Relaxed crystal structures

CsAlBi4 (Pnma), relaxed in r2SCAN+rVV10:
{"group": "Pnma", "cell": {"a": 10.987, "b": 4.427, "c": 18.936}, "sites": [["Cs", "4c", 0.3178, 0.75, 0.0669], ["Al", "4c", 0.8133, 0.25, 0.1304], ["Bi", "4c", 0.6679, 0.75, 0.1043], ["Bi", "4c", 0.8871, 0.25, 0.2693], ["Bi", "4c", 0.0716, 0.75, 0.2468], ["Bi", "4c", 0.0276, 0.25, 0.0523]]}

AuAlTe2 (I-42d), relaxed in r2SCAN+rVV10:
{"group": "I-42d", "cell": {"a": 6.232, "c": 12.186}, "sites": [["Au", "4a", 0, 0, 0], ["Al", "4b", 0, 0, 0.5], ["Te", "8d", 0.2629, 0.25, 0.125]]}

KNaAl2Bi2Sb6 (Pmn21), relaxed in r2SCAN+rVV10:
{"group": "Pmn2_1", "cell": {"a": 4.252, "b": 10.327, "c": 17.57}, "sites": [["Na", "2a", 0, 0.4054, 0.936], ["K", "2a", 0, 0.9325, 0.5621], ["Al", "2a", 0, 0.5559, 0.1267], ["Al", "2a", 0, 0.0589, 0.3682], ["Sb", "2a", 0, 0.0894, 0.9015], ["Sb", "2a", 0, 0.5874, 0.5873], ["Sb", "2a", 0, 0.61, 0.2776], ["Sb", "2a", 0, 0.1144, 0.2199], ["Bi", "2a", 0, 0.6924, 0.7428], ["Bi", "2a", 0, 0.1982, 0.7477], ["Sb", "2a", 0, 0.782, 0.0488], ["Sb", "2a", 0, 0.2872, 0.4461]]}

RbNaAl2Bi2Sb6 (Pmn21), relaxed in r2SCAN+rVV10:
{"group": "Pmn2_1", "cell": {"a": 4.26, "b": 10.412, "c": 17.797}, "sites": [["Na", "2a", 0, 0.4031, 0.936], ["Rb", "2a", 0, 0.9337, 0.5633], ["Al", "2a", 0, 0.5573, 0.1276], ["Al", "2a", 0, 0.0618, 0.3689], ["Sb", "2a", 0, 0.0879, 0.898], ["Sb", "2a", 0, 0.5847, 0.5896], ["Sb", "2a", 0, 0.6159, 0.2762], ["Sb", "2a", 0, 0.1223, 0.2237], ["Bi", "2a", 0, 0.6861, 0.744], ["Bi", "2a", 0, 0.1944, 0.746], ["Sb", "2a", 0, 0.7784, 0.0484], ["Sb", "2a", 0, 0.2877, 0.4467]]}

K2Na2InAl3Bi4Sb12 (Pm), relaxed in r2SCAN+rVV10:
{"group": "Pm", "cell": {"a": 10.423, "b": 4.268, "c": 17.627, "beta": 90.01}, "sites": [["Na", "1a", 0.4, 0, 0.936], ["Na", "1b", 0.6012, 0.5, 0.4434], ["K", "1a", 0.934, 0, 0.5653], ["K", "1b", 0.0623, 0.5, 0.0643], ["In", "1a", 0.5542, 0, 0.1291], ["Al", "1b", 0.443, 0.5, 0.6293], ["Al", "1a", 0.0605, 0, 0.3719], ["Al", "1b", 0.9408, 0.5, 0.8685], ["Sb", "1a", 0.087, 0, 0.9023], ["Sb", "1b", 0.9145, 0.5, 0.4062], ["Sb", "1a", 0.5858, 0, 0.591], ["Sb", "1b", 0.3959, 0.5, 0.0847], ["Sb", "1a", 0.6109, 0, 0.288], ["Sb", "1b", 0.3875, 0.5, 0.7795], ["Sb", "1a", 0.1095, 0, 0.2232], ["Sb", "1b", 0.8834, 0.5, 0.7211], ["Bi", "1a", 0.6928, 0, 0.7452], ["Bi", "1b", 0.3021, 0.5, 0.2417], ["Bi", "1a", 0.1978, 0, 0.7496], ["Bi", "1b", 0.7995, 0.5, 0.255], ["Sb", "1a", 0.7883, 0, 0.0465], ["Sb", "1b", 0.2192, 0.5, 0.5514], ["Sb", "1a", 0.2874, 0, 0.449], ["Sb", "1b", 0.7146, 0.5, 0.9461]]}
